Relaxed structures: Im-3m Li(110) on Pm-3m TbZn(110)

4 cells of Li(110) on 2 of TbZn(110), with [1-11] along [1-11]; the film is strained by +2.1% and +2.1% in the plane and −1.6% along its normal. The learned potential PET-MAD placed the film on the substrate, for up to three pairs of terminations. DFT then relaxed up to 6 Å on each side of the interface, with the rest of the substrate held and the rest of the film rigid, and the same atoms of each slab alone.

The interface (Li20Tb10Zn10), relaxed in r2SCAN+rVV10:
40
Lattice="3.5462 5.0151 0 -3.5462 5.0151 0 0 0 35.84" pbc="T T F"
Tb -0.003 5.01 6.977
Zn -1.775 7.516 7.04
Zn 1.771 7.516 7.04
Tb -0.003 10.025 6.977
Zn -1.769 5.015 9.426
Zn 1.777 5.015 9.426
Tb 0.002 2.504 9.484
Tb 0.002 7.519 9.484
Tb 0 0 11.977
Zn -1.773 2.508 11.977
Zn 1.773 2.508 11.977
Tb 0 5.015 11.977
Zn -1.771 5.02 14.431
Zn 1.767 5.013 14.431
Tb -0.006 2.505 14.484
Tb -0.002 7.528 14.484
Tb -0.001 0.004 16.869
Tb -0.001 5.02 16.87
Zn -1.776 2.513 17.031
Zn 1.77 2.512 17.013
Li 0.009 2.513 19.172
Li -0.024 7.528 19.17
Li -1.78 5.003 19.673
Li 1.768 5.041 19.673
Li -1.786 2.529 21.776
Li 1.765 2.529 21.775
Li -0.009 0.025 21.972
Li -0.01 5.036 21.971
Li -0.011 2.536 24.3
Li -1.784 5.043 24.3
Li 1.763 5.043 24.3
Li -0.01 7.551 24.3
Li 1.762 2.519 26.69
Li -0.011 5.027 26.69
Li 3.535 5.027 26.69
Li 1.762 7.535 26.69
Li -0.014 2.535 29.028
Li -1.787 5.043 29.028
Li 1.759 5.043 29.028
Li -0.014 7.55 29.028

The strained slab of Im-3m Li(110) alone (Li20), relaxed in r2SCAN+rVV10:
20
Lattice="3.5462 5.0151 0 -3.5462 5.0151 0 0 0 23.04" pbc="T T F"
Li -0.021 2.527 6.798
Li -1.793 5.035 6.797
Li 1.758 5.029 6.794
Li -0.014 7.537 6.794
Li 1.759 2.513 9.134
Li -0.015 5.017 9.14
Li 3.533 5.019 9.14
Li 1.756 7.526 9.137
Li -0.013 2.54 11.518
Li -1.786 5.047 11.518
Li 1.76 5.047 11.518
Li -0.013 7.555 11.518
Li 1.76 2.524 13.908
Li -0.013 5.031 13.908
Li 3.533 5.031 13.908
Li 1.76 7.539 13.908
Li -0.016 2.539 16.246
Li -1.789 5.047 16.246
Li 1.757 5.047 16.246
Li -0.016 7.555 16.246
